Relaxed structures from a DFT study of Si on N's site in ScAl7N8 (Cm)

They can include metastable forms and reference structures, such as a clean host or a free molecule. Learned potentials proposed many of the starting structures, and made any amorphous part.

A periodic cell (Al28N31Sc4Si, charge +3), relaxed in HSE06:
64
Lattice="-5.0116 6.3218 5.4805 5.0116 6.3218 -5.4805 -5.0257 6.3218 -5.484" pbc="T T T"
Al 0.045 11.023 -8.161
N -0.622 9.449 -7.404
Al -2.505 9.46 -7.345
Al -2.415 12.637 -7.268
N -0.507 12.613 -7.285
Al -4.923 9.569 -5.558
N -2.848 6.349 -5.475
Sc -0.044 9.414 -5.482
N -2.978 9.507 -5.503
Sc -5.031 12.624 -5.47
N -2.965 12.618 -5.476
Al -5.011 15.759 -5.477
Si 1.634 7.181 -5.384
N 2.135 9.187 -5.449
N -3.099 15.821 -5.427
N 0.051 7.542 -4.613
Al -2.438 11.079 -4.567
Al -2.464 14.216 -4.619
Al -3.099 7.963 -4.486
N -5.672 10.909 -4.532
N -0.555 11.105 -4.517
N -5.639 14.296 -4.521
N -5.534 17.286 -4.483
N -5.127 8.035 -4.422
Al 3.105 8.302 -4.015
N -3.093 14.276 -2.855
Al 0.03 4.766 -2.766
Al -5.023 11.017 -2.77
N -3.108 11.016 -2.783
Al -0.002 11.053 -2.751
Al -5.008 14.223 -2.77
N 1.946 4.755 -2.709
Al 0.168 7.838 -2.717
N -3.081 4.704 -2.629
N -2.985 7.905 -2.636
Al -4.845 7.88 -2.516
N 2.047 7.961 -2.526
Al -2.569 12.662 -2.071
N -5.671 9.458 -1.952
Al -7.566 12.66 -1.99
Al -2.409 3.097 -1.856
N -0.567 6.317 -1.937
N -0.494 9.451 -1.868
N -5.681 12.605 -1.927
N -0.676 12.636 -1.948
N -0.512 3.155 -1.849
Al -2.435 6.293 -1.813
Al -2.383 9.51 -1.827
Al -7.559 9.563 -1.713
Al -4.977 6.297 0.037
N -3.03 6.291 0.014
Sc -5.001 9.52 -0.005
N -2.923 9.545 -0.006
Al -5.863 12.572 -0.05
Sc -0.047 12.604 -0.036
Al -2.504 4.729 0.94
N -5.587 7.822 0.928
Al -2.478 7.912 0.915
N -5.724 11.087 1.003
Al -2.345 10.934 1.083
Al -7.593 10.976 1.056
N -3.12 4.732 2.733
Al -5.02 7.89 2.699
N -3.125 7.916 2.71

A periodic cell (Al28N31Sc4Si, charge +2, net moment 3 μB), relaxed in HSE06:
64
Lattice="-5.0116 6.3218 5.4805 5.0116 6.3218 -5.4805 -5.0257 6.3218 -5.484" pbc="T T T"
Al 0.052 11.043 -8.152
N -0.63 9.467 -7.4
Al -2.512 9.442 -7.282
Al -2.43 12.642 -7.315
N -0.528 12.642 -7.306
Al -0.799 6.32 -5.459
Si 1.719 6.32 -5.469
Sc 0.022 9.44 -5.477
Al -4.976 9.518 -5.482
N -3.063 9.483 -5.479
N 2.098 9.521 -5.477
Sc -5.002 12.642 -5.486
N -2.939 12.642 -5.498
Al -4.976 15.766 -5.482
N -3.063 15.801 -5.479
Al -2.454 11.052 -4.613
Al -2.454 14.232 -4.613
N -0.699 7.856 -4.452
N -5.49 8.006 -4.476
Al -2.576 7.976 -4.465
N -5.604 10.979 -4.505
N -0.578 11.129 -4.526
N -5.604 14.304 -4.505
N -5.49 17.278 -4.476
Al 2.736 8.233 -4.336
N -3.069 11.024 -2.795
Al 0.049 11.04 -2.774
N -3.069 14.26 -2.795
N -3.082 4.717 -2.668
N 1.95 4.717 -2.684
Al 0.023 4.76 -2.733
Al -4.96 7.92 -2.672
N -3.082 7.923 -2.668
Al 0.023 7.88 -2.733
N 1.95 7.924 -2.684
Al -4.996 11.047 -2.746
Al -4.996 14.238 -2.746
Al -2.354 12.642 -2.236
N -0.536 12.642 -1.973
N -0.601 6.32 -1.929
N -5.641 9.495 -1.919
Al -7.545 12.642 -1.944
N -5.629 12.642 -1.873
Al -2.411 3.148 -1.822
N -0.511 3.155 -1.829
Al -2.487 6.32 -1.829
Al -7.523 9.521 -1.801
Al -2.411 9.492 -1.822
N -0.511 9.486 -1.829
Al -4.988 6.32 0.019
N -3.039 6.32 0.005
N -2.914 9.441 0.003
Sc -4.99 9.522 0.004
Sc -10.015 12.642 -0.014
N -7.862 12.642 -0.009
Al -2.451 4.777 0.921
Al -2.451 7.863 0.921
N -5.589 7.833 0.954
Al -7.587 10.986 1.015
N -5.711 11.107 1.028
Al -2.276 10.729 1.144
N -3.076 4.733 2.722
Al -4.963 7.923 2.707
N -3.076 7.908 2.722

A periodic cell (Al28N31Sc4Si, charge +7), relaxed in DD-RSH-CAM:
64
Lattice="-5.0116 6.3218 5.4805 5.0116 6.3218 -5.4805 -5.0257 6.3218 -5.484" pbc="T T T"
Al 0.053 11.049 -8.124
N -0.706 9.567 -7.3
Al -2.42 12.643 -7.278
N -0.526 12.643 -7.257
Al -2.561 9.623 -7.149
Al -2.56 15.663 -7.149
N 2.042 9.467 -5.457
Sc -5.014 12.643 -5.484
N -2.791 6.321 -5.44
Al -0.797 6.321 -5.387
Al -5.011 9.5 -5.405
N -3.1 9.488 -5.379
Sc -0.025 9.505 -5.412
N -2.923 12.643 -5.413
Al -5.01 15.786 -5.405
N -3.099 15.799 -5.379
Sc -4.964 6.322 -5.341
Al -2.549 11.027 -4.569
Al -2.549 14.259 -4.569
N -0.641 7.861 -4.457
N -5.643 10.989 -4.495
N -5.643 14.297 -4.495
N -5.59 7.99 -4.435
Al -2.516 7.988 -4.409
N -5.59 17.296 -4.435
N -0.62 11.235 -4.305
Al 2.682 8.284 -4.245
Al -1.343 12.642 -3.097
Al -0.007 4.807 -2.706
N 1.9 4.778 -2.66
Al -0.008 7.834 -2.705
N 1.899 7.864 -2.659
Al 0.286 10.856 -2.679
Al -5.814 10.953 -2.706
Al -5.813 14.332 -2.706
N -3.081 4.659 -2.641
Al -4.958 7.915 -2.642
N -3.082 7.984 -2.642
N -2.797 11.292 -2.637
N -2.797 13.994 -2.638
Si -3.683 12.643 -2.25
N -0.66 6.32 -1.898
Al -2.382 3.103 -1.766
N -0.468 3.185 -1.767
Al -2.521 6.322 -1.841
N -5.717 9.398 -1.818
Al -2.381 9.539 -1.767
N -0.466 9.457 -1.767
Al -8.055 12.644 -1.829
N -5.303 12.642 -1.803
Al -4.982 6.322 0.019
N -3.09 6.321 0
N -2.969 9.498 0.023
Sc -5.035 9.457 0.07
Al -2.473 4.772 0.798
Al -2.473 7.87 0.797
N -5.652 11.103 1.023
Al -7.528 10.976 1.072
N -5.632 7.729 1.176
Al -2.33 10.681 1.234
N -2.81 4.67 2.763
N -2.809 7.973 2.762
Al -4.725 8.109 2.802
N -4.947 6.322 3.551

A periodic cell (Al28N31Sc4Si, charge +6, net moment 1 μB), relaxed in DD-RSH-CAM:
64
Lattice="-5.0116 6.3218 5.4805 5.0116 6.3218 -5.4805 -5.0257 6.3218 -5.484" pbc="T T T"
Al 0.045 11.003 -8.202
N -0.635 9.44 -7.481
Al -2.496 9.432 -7.409
Al -2.421 12.59 -7.337
N -0.525 12.581 -7.302
Al -2.668 15.847 -7.217
Al -4.782 9.537 -5.665
N -2.792 6.329 -5.472
N -2.868 9.509 -5.53
Sc -0.275 9.486 -5.535
N -2.999 12.634 -5.531
Al -5.027 15.741 -5.447
N -3.107 15.777 -5.446
N 2.092 9.261 -5.313
Al -2.442 11.113 -4.593
Al -2.496 14.195 -4.591
N -0.12 7.67 -4.535
Si 1.58 7.775 -4.55
Al -3.028 7.95 -4.5
N -5.056 8.035 -4.482
N -5.736 10.767 -4.509
N -0.572 11.157 -4.501
N -5.641 14.251 -4.53
N -5.577 17.291 -4.514
Al -6.448 9.084 -3.885
N 2.042 7.91 -2.878
Al 0.019 4.731 -2.791
N 1.929 4.73 -2.753
N -3.103 11.016 -2.78
Al 0.007 11.047 -2.753
Al -5.01 14.201 -2.772
N -2.949 7.88 -2.65
Al -4.996 11.045 -2.736
N -3.1 14.21 -2.748
N -3.084 4.652 -2.644
Al -4.808 7.767 -2.577
Al -0.109 7.838 -2.642
Al -2.422 12.622 -2.193
N -5.758 9.385 -2.098
Al -7.52 12.646 -1.962
N -0.512 3.134 -1.857
N -0.592 6.256 -1.911
N -5.614 12.596 -1.878
N -0.629 12.625 -1.939
Al -2.414 3.072 -1.806
Al -2.462 6.241 -1.825
Al -2.397 9.49 -1.818
N -0.495 9.464 -1.832
Sc -5.064 9.477 -0.072
Sc -9.993 12.589 -0.05
Sc -0.044 6.235 0.032
Al -5.018 6.325 0.021
N -3.072 6.311 -0.023
N -2.981 9.476 -0.035
Al -5.81 12.573 -0.013
Al -2.642 4.811 0.912
N -5.631 7.827 0.935
Al -2.49 7.876 0.894
Al -7.552 10.946 1.045
N -5.691 11.064 0.976
Al -2.35 10.758 1.085
N -3.108 4.719 2.732
Al -4.998 7.884 2.68
N -3.11 7.876 2.698

A periodic cell (Al28N31Sc4Si, charge +5), relaxed in DD-RSH-CAM:
64
Lattice="-5.0116 6.3218 5.4805 5.0116 6.3218 -5.4805 -5.0257 6.3218 -5.484" pbc="T T T"
Al 0.038 10.993 -8.199
Al -2.482 9.448 -7.405
N -0.62 9.431 -7.45
Al -2.421 12.596 -7.337
N -0.522 12.578 -7.3
Al -2.682 15.827 -7.221
Al -4.796 9.539 -5.656
N -2.806 6.326 -5.471
N -2.894 9.518 -5.526
Sc -0.156 9.463 -5.512
N -2.994 12.629 -5.524
Al -5.037 15.741 -5.441
N -3.11 15.764 -5.441
N 2.107 9.238 -5.327
Si 1.664 7.565 -4.674
N -0.086 7.644 -4.558
Al -2.427 11.11 -4.577
Al -2.493 14.179 -4.567
N -5.066 8.042 -4.477
Al -3.03 7.955 -4.506
N -5.745 10.767 -4.508
N -0.555 11.145 -4.505
N -5.636 14.246 -4.522
N -5.579 17.281 -4.505
N 2.051 7.889 -2.91
Al 0.025 4.734 -2.791
N 1.934 4.735 -2.753
N -3.099 11.022 -2.762
Al -5.008 14.198 -2.762
Al -0.02 7.84 -2.685
N -2.965 7.885 -2.653
Al -4.999 11.032 -2.742
Al 0.003 11.051 -2.75
N -3.097 14.203 -2.733
N -3.083 4.656 -2.641
Al -4.821 7.772 -2.583
N -5.771 9.381 -2.098
Al -7.53 12.643 -1.959
Al -2.46 12.626 -2.047
N -0.51 3.137 -1.86
N -0.578 6.275 -1.923
N -5.622 12.585 -1.882
N -0.627 12.623 -1.943
Al -2.411 3.072 -1.796
Al -2.452 6.256 -1.833
Al -2.39 9.484 -1.82
N -0.482 9.451 -1.84
Sc -5.061 9.476 -0.077
Sc -0.043 6.236 0.026
Al -5.011 6.321 0.02
N -3.06 6.323 -0.021
N -2.975 9.502 -0.033
Al -5.807 12.57 -0.013
Sc 0.001 12.595 -0.035
Al -2.64 4.806 0.907
N -5.622 7.825 0.933
Al -2.485 7.907 0.905
Al -7.564 10.944 1.042
Al -2.396 10.905 1.022
N -5.7 11.054 0.976
Al -1.479 2.731 1.588
N -3.11 4.714 2.731
Al -4.999 7.879 2.684
N -3.107 7.882 2.706

A periodic cell (Al28N31Sc4Si, charge +4, net moment 1 μB), relaxed in DD-RSH-CAM:
64
Lattice="-5.0116 6.3218 5.4805 5.0116 6.3218 -5.4805 -5.0257 6.3218 -5.484" pbc="T T T"
Al 0.024 10.991 -8.207
N -0.609 9.426 -7.445
Al -2.474 9.465 -7.438
Al -2.428 12.614 -7.346
N -0.523 12.587 -7.31
Al -2.683 15.835 -7.194
Al -4.793 9.555 -5.663
N -2.897 9.516 -5.563
N -2.819 6.33 -5.471
Sc -0.097 9.433 -5.51
N -2.988 12.621 -5.528
Al -5.047 15.751 -5.438
N -3.115 15.764 -5.414
N 2.116 9.262 -5.312
Si 1.748 7.539 -4.596
Al -2.416 11.093 -4.598
N -0.015 7.609 -4.549
Al -3.049 7.96 -4.524
N -5.04 8.079 -4.468
N -5.745 10.781 -4.511
N -0.54 11.122 -4.521
N -5.629 14.245 -4.52
Al -2.495 14.164 -4.544
N -5.59 17.282 -4.506
Al 0.029 4.741 -2.799
N 1.937 4.756 -2.8
N 2.007 7.944 -2.79
Al -4.99 11.033 -2.75
N -3.103 10.982 -2.828
Al 0 11.054 -2.752
Al -4.998 14.189 -2.759
Al -0.001 7.85 -2.667
N -2.957 7.873 -2.665
N -3.089 14.168 -2.709
N -3.09 4.653 -2.636
Al -4.811 7.782 -2.581
N -5.764 9.39 -2.094
N -0.62 12.626 -1.965
N -0.511 3.138 -1.866
N -0.579 6.274 -1.919
Al -2.501 12.547 -1.945
Al -7.548 12.648 -1.949
N -5.642 12.582 -1.896
Al -2.414 3.058 -1.794
Al -2.451 6.252 -1.833
Al -2.404 9.485 -1.829
N -0.502 9.461 -1.838
Sc -5.059 9.475 -0.074
Sc -0.033 6.238 0.028
Al -5.011 6.313 0.014
N -3.061 6.321 -0.021
N -2.984 9.463 -0.039
Al -5.774 12.564 -0.022
Sc -0.084 12.621 -0.028
Al -2.641 4.808 0.911
N -5.625 7.818 0.925
Al -2.483 7.906 0.904
Al -2.439 10.991 0.904
Al -7.579 10.958 1.043
N -5.715 11.051 0.977
Al -1.473 2.74 1.591
N -3.111 4.716 2.737
Al -5.004 7.872 2.677
N -3.109 7.887 2.699

A periodic cell (Al28N31Sc4Si, charge +3, net moment 2 μB), relaxed in DD-RSH-CAM:
64
Lattice="-5.0116 6.3218 5.4805 5.0116 6.3218 -5.4805 -5.0257 6.3218 -5.484" pbc="T T T"
Al 0.032 11.026 -8.155
N -0.616 9.455 -7.371
Al -2.496 9.452 -7.299
Al -2.398 12.631 -7.281
N -0.51 12.62 -7.284
N -2.875 6.36 -5.463
Sc 0.081 9.411 -5.473
N -3.024 9.511 -5.486
Al -4.953 9.612 -5.548
N -2.943 12.635 -5.482
Sc -5.006 12.657 -5.488
Al -5.016 15.754 -5.481
N -3.105 15.798 -5.456
N 2.167 9.535 -5.448
Si 1.562 6.644 -5.217
N 0.115 7.482 -4.65
Al -2.429 11.072 -4.579
Al -2.463 14.219 -4.589
N -5.237 8.041 -4.464
Al -3.158 7.981 -4.487
N -5.606 10.988 -4.5
N -0.555 11.092 -4.528
N -5.618 14.301 -4.495
N -5.558 17.277 -4.482
Al 2.962 8.371 -4.251
Al 0.015 4.763 -2.759
N -3.073 11.032 -2.771
Al 0.03 11.038 -2.776
N -3.088 14.267 -2.776
N 1.941 4.725 -2.675
Al 0.183 7.826 -2.74
N -3.056 7.917 -2.661
Al -4.993 11.046 -2.741
Al -5.009 14.233 -2.742
N -3.101 4.717 -2.648
Al -4.943 7.906 -2.557
N 2.087 7.941 -2.647
Al -2.464 12.655 -2.116
N -0.582 6.332 -1.959
N -0.618 12.626 -1.962
Al -7.561 12.664 -1.985
N -0.486 9.43 -1.892
N -5.646 9.499 -1.914
N -5.662 12.625 -1.871
Al -2.41 3.15 -1.813
N -0.515 3.164 -1.845
Al -2.467 6.318 -1.831
Al -7.524 9.549 -1.754
Al -2.39 9.488 -1.837
Al -4.977 6.304 0.04
N -3.028 6.343 0.005
Sc -4.986 9.517 0.014
N -2.909 9.47 -0.015
Al -5.947 12.567 -0.016
Sc -0.043 12.587 -0.041
Al -2.453 4.816 0.93
Al -2.459 7.897 0.918
N -5.597 7.821 0.953
N -5.764 11.077 1.016
Al -2.367 10.819 1.106
Al -7.618 10.944 1.056
N -3.093 4.746 2.736
Al -4.997 7.908 2.708
N -3.104 7.921 2.721

A periodic cell (Al28N31Sc4Si, charge +2, net moment 1 μB), relaxed in DD-RSH-CAM:
64
Lattice="-5.0116 6.3218 5.4805 5.0116 6.3218 -5.4805 -5.0257 6.3218 -5.484" pbc="T T T"
Al 0.033 11.027 -8.152
N -0.618 9.455 -7.369
Al -2.502 9.452 -7.301
Al -2.397 12.643 -7.288
N -0.509 12.627 -7.287
N -2.887 6.365 -5.461
Sc 0.104 9.393 -5.469
N -3.033 9.51 -5.497
Al -4.974 9.619 -5.53
N -2.932 12.635 -5.484
Sc -4.994 12.665 -5.493
Al -5.01 15.756 -5.487
N 2.178 9.544 -5.442
N -3.104 15.806 -5.449
Si 1.647 6.584 -5.296
N 0.183 7.469 -4.654
Al -2.425 11.062 -4.59
Al -2.46 14.226 -4.589
Al -3.181 7.978 -4.492
N -5.601 11.015 -4.499
N -0.549 11.084 -4.535
N -5.614 14.302 -4.498
N -5.545 17.266 -4.478
N -5.222 8.081 -4.435
Al 2.905 8.25 -4.28
Al 0.01 4.767 -2.76
N -3.075 11.006 -2.807
Al 0.026 11.04 -2.773
N -3.092 14.264 -2.785
N 1.939 4.727 -2.68
Al 0.212 7.825 -2.749
N -3.057 7.912 -2.658
Al -4.993 11.057 -2.74
Al -5.013 14.231 -2.743
N -3.104 4.72 -2.644
Al -4.949 7.932 -2.551
N 2.098 7.967 -2.593
Al -2.512 12.627 -2.093
N -0.58 6.338 -1.961
N -0.634 12.622 -1.966
Al -7.583 12.669 -1.964
N -0.488 9.429 -1.897
N -5.629 9.525 -1.884
N -5.7 12.634 -1.9
Al -2.416 3.147 -1.809
N -0.521 3.164 -1.841
Al -2.467 6.32 -1.828
Al -2.391 9.482 -1.843
Al -7.512 9.561 -1.747
Al -4.974 6.302 0.04
N -3.028 6.336 0.009
Sc -4.966 9.537 0.031
N -2.89 9.45 -0.012
Al -5.886 12.568 -0.029
Sc -0.141 12.624 -0.014
Al -2.447 4.805 0.941
N -5.592 7.825 0.947
Al -2.455 7.887 0.922
Al -7.633 10.973 1.047
N -5.782 11.078 1.026
Al -2.362 10.822 1.096
N -3.099 4.751 2.742
Al -5.011 7.902 2.711
N -3.117 7.924 2.719

A periodic cell (Al28N31Sc4Si, charge +1, net moment 2 μB), relaxed in DD-RSH-CAM:
64
Lattice="-5.0116 6.3218 5.4805 5.0116 6.3218 -5.4805 -5.0257 6.3218 -5.484" pbc="T T T"
Al 0.066 11.031 -8.146
N -0.625 9.456 -7.393
Al -2.512 9.432 -7.279
Al -2.429 12.642 -7.316
N -0.523 12.642 -7.31
Sc 4.967 6.32 -5.477
Sc 0.036 9.422 -5.471
Al -4.971 9.517 -5.476
N -3.057 9.473 -5.48
N 2.111 9.496 -5.462
Sc -4.994 12.642 -5.486
N -2.93 12.642 -5.499
Al -4.971 15.767 -5.476
N -3.057 15.811 -5.48
Al -2.447 11.044 -4.622
Al -2.447 14.24 -4.622
N -0.703 7.843 -4.455
N -5.46 8.033 -4.453
Al -2.577 7.951 -4.473
N -5.609 10.982 -4.515
N -0.571 11.123 -4.538
N -5.609 14.302 -4.515
N -5.46 17.251 -4.453
Al 2.746 8.169 -4.317
N -3.079 11.008 -2.836
Al 0.029 11.049 -2.775
Al -5.005 11.053 -2.757
Al -5.005 14.231 -2.757
N -3.079 14.276 -2.835
N -3.071 4.719 -2.658
Al 0.026 4.76 -2.735
Al -4.946 7.932 -2.665
N -3.071 7.921 -2.658
Al 0.026 7.88 -2.736
N 1.951 4.699 -2.649
N 1.951 7.942 -2.648
Al -2.433 12.642 -2.215
N -0.579 12.642 -1.984
N -0.596 6.32 -1.927
N -5.637 9.506 -1.912
Al -7.57 12.642 -1.938
N -5.694 12.642 -1.925
Al -2.414 3.136 -1.82
N -0.518 3.152 -1.828
Al -2.48 6.32 -1.822
Al -7.523 9.531 -1.798
Al -2.414 9.505 -1.821
N -0.518 9.488 -1.829
Al -4.987 6.32 0.019
N -3.037 6.32 0.011
Sc -4.975 9.54 0.01
N -2.9 9.466 0.019
N -7.898 12.642 -0.012
Al -5.715 12.642 -0.022
Si -3.2 12.642 -0.002
Al -2.453 4.764 0.926
N -5.583 7.839 0.943
Al -2.453 7.876 0.926
Al -7.588 11.011 1.007
N -5.715 11.119 1.026
Al -2.265 10.793 1.163
N -3.097 4.732 2.72
Al -4.982 7.913 2.706
N -3.097 7.908 2.72

A periodic cell (Al28N31Sc4Si, charge -1), relaxed in DD-RSH-CAM:
64
Lattice="-5.0116 6.3218 5.4805 5.0116 6.3218 -5.4805 -5.0257 6.3218 -5.484" pbc="T T T"
Al 0.052 11.016 -8.152
N -0.612 9.44 -7.374
Al -2.437 12.642 -7.355
Al -2.502 9.431 -7.28
N -0.532 12.642 -7.322
N -3.07 6.32 -5.482
Sc 0.06 9.377 -5.46
Al -4.976 9.524 -5.466
N -3.068 9.473 -5.488
N 2.122 9.584 -5.465
Sc -4.96 12.642 -5.493
N -2.902 12.642 -5.515
Al -4.976 15.76 -5.466
N -3.068 15.811 -5.488
Al -0.399 6.32 -5.434
Al -2.434 11.032 -4.625
N -0.555 11.102 -4.563
Al -2.434 14.252 -4.625
Al -2.629 7.899 -4.503
N -5.588 11.012 -4.503
N -5.588 14.272 -4.503
N -0.777 7.849 -4.433
N -5.476 8.081 -4.432
Al 2.694 8.16 -4.386
N -5.476 17.203 -4.432
N -3.066 11.011 -2.852
N -3.066 14.273 -2.852
Al 0.059 11.049 -2.794
N -3.088 4.724 -2.656
Al 0.011 4.756 -2.744
Al -4.959 7.946 -2.671
N -3.088 7.916 -2.657
Al 0.011 7.885 -2.745
Al -4.989 11.074 -2.737
Al -4.989 14.21 -2.737
N 1.94 4.678 -2.648
N 1.94 7.962 -2.648
Al -2.381 12.642 -2.158
N -0.509 12.642 -2.074
N -0.602 6.32 -1.92
N -5.624 9.522 -1.893
N -5.692 12.642 -1.874
Al -2.422 3.138 -1.82
N -0.52 3.146 -1.829
Al -2.494 6.32 -1.822
Al -7.514 9.531 -1.8
Al -2.422 9.502 -1.82
N -0.52 9.494 -1.829
Al -7.583 12.642 -1.843
Al -4.988 6.32 0.009
N -3.041 6.32 0.016
N -2.89 9.378 0.016
Sc -4.952 9.585 0.02
Si -3.079 12.642 -0.002
Sc -0.281 12.642 -0.008
Al -2.437 4.789 0.937
N -5.567 7.859 0.917
Al -2.437 7.852 0.937
Al -7.641 11.064 0.978
N -5.789 11.113 1.048
Al -2.318 10.802 1.094
N -3.07 4.737 2.729
Al -4.952 7.913 2.687
N -3.07 7.903 2.729

A periodic cell (Al28N31Sc4Si, charge -2, net moment 1 μB), relaxed in DD-RSH-CAM:
64
Lattice="-5.0116 6.3218 5.4805 5.0116 6.3218 -5.4805 -5.0257 6.3218 -5.484" pbc="T T T"
Al 0.055 11.011 -8.133
N -0.619 9.437 -7.363
Al -2.434 12.642 -7.362
Al -2.504 9.436 -7.289
N -0.532 12.642 -7.314
Sc 0.08 9.316 -5.459
Al -4.979 9.52 -5.455
N -3.074 9.475 -5.497
N 2.145 9.584 -5.464
Sc -4.943 12.642 -5.477
N -2.885 12.642 -5.517
Al -4.979 15.764 -5.455
N -3.074 15.809 -5.497
Al -0.413 6.32 -5.431
Al -2.416 11.021 -4.637
N -0.539 11.084 -4.582
Al -2.416 14.263 -4.637
Al -2.669 7.888 -4.502
N -5.579 11.019 -4.492
N -5.579 14.265 -4.492
N -0.822 7.84 -4.405
N -5.454 8.096 -4.4
Al 2.717 8.144 -4.414
N -5.454 17.188 -4.4
N -3.058 11.009 -2.869
N -3.058 14.275 -2.869
Al 0.064 11.041 -2.809
N 1.938 4.687 -2.665
Al 0.003 4.76 -2.742
Al 0.003 7.881 -2.742
Al -4.956 7.951 -2.653
N 1.938 7.954 -2.665
Al -4.981 11.077 -2.715
Al -4.981 14.207 -2.715
N -3.089 4.723 -2.634
N -3.089 7.918 -2.634
Al -2.364 12.642 -2.178
N -0.501 12.642 -2.128
N -0.597 6.32 -1.901
N -5.631 9.525 -1.882
N -5.714 12.642 -1.882
Al -2.413 3.125 -1.812
N -0.512 3.147 -1.828
Al -2.491 6.32 -1.811
Al -7.516 9.527 -1.808
Al -2.413 9.515 -1.812
N -0.512 9.494 -1.828
Al -7.601 12.642 -1.835
Al -4.983 6.32 0.014
N -3.035 6.32 0.026
N -2.866 9.378 0.017
Sc -4.932 9.646 0.022
N -8.097 12.642 -0.009
Si -3.111 12.642 -0.041
Sc -0.402 12.642 -0.039
Al -2.428 4.785 0.941
N -5.551 7.878 0.898
Al -2.428 7.856 0.941
Al -7.68 11.074 0.979
Al -2.294 10.818 1.066
N -5.833 11.122 1.075
N -3.07 4.732 2.724
Al -4.948 7.922 2.671
N -3.07 7.908 2.724

A periodic cell (Al28N31Sc4Si, charge -3), relaxed in DD-RSH-CAM:
64
Lattice="-5.0116 6.3218 5.4805 5.0116 6.3218 -5.4805 -5.0257 6.3218 -5.484" pbc="T T T"
Al 0.042 11.024 -8.148
N -0.698 9.509 -7.408
Al -2.45 12.642 -7.372
Al -2.542 9.454 -7.294
N -0.539 12.642 -7.328
Al -2.542 15.83 -7.294
N -3.12 6.32 -5.476
Al -0.358 6.32 -5.477
Sc 0.105 9.271 -5.526
N -3.082 9.479 -5.496
N -2.89 12.642 -5.544
N -3.082 15.805 -5.496
Al -4.983 9.537 -5.444
N 2.186 9.593 -5.428
Sc -4.944 12.642 -5.444
Al -4.983 15.747 -5.444
Al -2.391 11.03 -4.658
Al -2.391 14.254 -4.658
N -0.522 11.085 -4.604
Al -2.654 7.889 -4.506
N -0.814 7.825 -4.418
N -5.449 8.077 -4.43
Al 2.718 8.151 -4.383
N -5.555 11.019 -4.448
N -5.555 14.265 -4.448
N -5.449 17.207 -4.43
N -3.01 11.02 -2.898
N -3.01 14.264 -2.899
Al 0.051 11.035 -2.829
N 1.898 4.7 -2.67
Al -0.026 4.765 -2.747
Al -4.97 7.938 -2.668
Al -0.026 7.876 -2.748
N 1.898 7.94 -2.67
N -3.098 4.718 -2.635
N -3.098 7.922 -2.635
Al -4.949 11.05 -2.614
Al -4.949 14.234 -2.614
Al -2.351 12.642 -2.209
N -0.484 12.642 -2.111
N -0.613 6.32 -1.881
N -5.71 9.453 -1.928
N -5.753 12.642 -1.889
Al -2.438 3.104 -1.793
N -0.526 3.146 -1.823
Al -2.499 6.32 -1.801
Al -2.437 9.536 -1.793
N -0.526 9.494 -1.823
Al -7.62 12.642 -1.827
Al -4.972 6.32 0.009
N -3.016 6.32 0.041
Sc -4.907 9.691 -0.045
Si -3.056 12.642 -0.046
Sc -0.355 12.642 -0.032
N -2.826 9.37 0.052
N -5.534 7.877 0.876
Al -2.406 4.786 0.975
Al -2.406 7.855 0.975
Al -7.666 11.073 0.974
Al -2.294 10.811 1.097
N -5.826 11.137 1.062
N -3.093 4.731 2.737
Al -4.961 7.927 2.652
N -3.093 7.909 2.737

A periodic cell (Al28N31Sc4Si, net moment 1 μB), relaxed in DD-RSH-CAM:
64
Lattice="-5.0116 6.3218 5.4805 5.0116 6.3218 -5.4805 -5.0257 6.3218 -5.484" pbc="T T T"
Al 0.059 11.025 -8.146
N -0.622 9.449 -7.388
Al -2.51 9.43 -7.276
Al -2.439 12.641 -7.323
N -0.534 12.641 -7.315
Al -0.478 6.32 -5.452
Sc 0.031 9.395 -5.466
Al -4.976 9.516 -5.472
N -3.068 9.472 -5.484
N 2.108 9.502 -5.461
Sc -4.983 12.641 -5.487
N -2.923 12.641 -5.501
Al -4.975 15.767 -5.472
N -3.068 15.81 -5.484
Al -2.446 11.035 -4.622
N -0.566 11.111 -4.558
Al -2.445 14.247 -4.621
Al -2.614 7.911 -4.494
N -5.604 10.992 -4.513
N -5.604 14.291 -4.513
N -0.76 7.852 -4.437
N -5.475 8.054 -4.44
N -5.475 17.229 -4.44
Al 2.726 8.155 -4.32
N -3.072 11.012 -2.844
Al 0.057 11.045 -2.795
N -3.072 14.27 -2.844
N -3.084 4.72 -2.653
Al 0.007 4.756 -2.739
Al -4.952 7.936 -2.666
N -3.084 7.919 -2.653
Al 0.007 7.883 -2.739
Al -5 11.067 -2.748
Al -5.001 14.216 -2.747
N 1.938 4.692 -2.641
N 1.938 7.947 -2.641
Al -2.371 12.641 -2.19
N -0.506 12.641 -2.064
N -0.603 6.319 -1.921
N -5.634 9.512 -1.907
Al -7.58 12.641 -1.876
N -5.697 12.641 -1.893
Al -2.42 3.129 -1.827
N -0.522 3.144 -1.829
Al -2.49 6.319 -1.823
Al -7.521 9.531 -1.796
Al -2.42 9.509 -1.827
N -0.522 9.495 -1.829
Al -4.99 6.319 0.013
N -3.04 6.319 0.014
N -2.904 9.459 0.02
Sc -4.981 9.566 0.014
N -8.03 12.641 -0.006
Si -3.128 12.641 -0.039
Sc -0.188 12.641 -0.021
Al -2.448 4.764 0.93
N -5.577 7.85 0.923
Al -2.448 7.874 0.93
Al -7.625 11.049 0.986
N -5.772 11.108 1.044
Al -2.285 10.805 1.16
N -3.076 4.727 2.72
Al -4.955 7.915 2.685
N -3.076 7.912 2.72
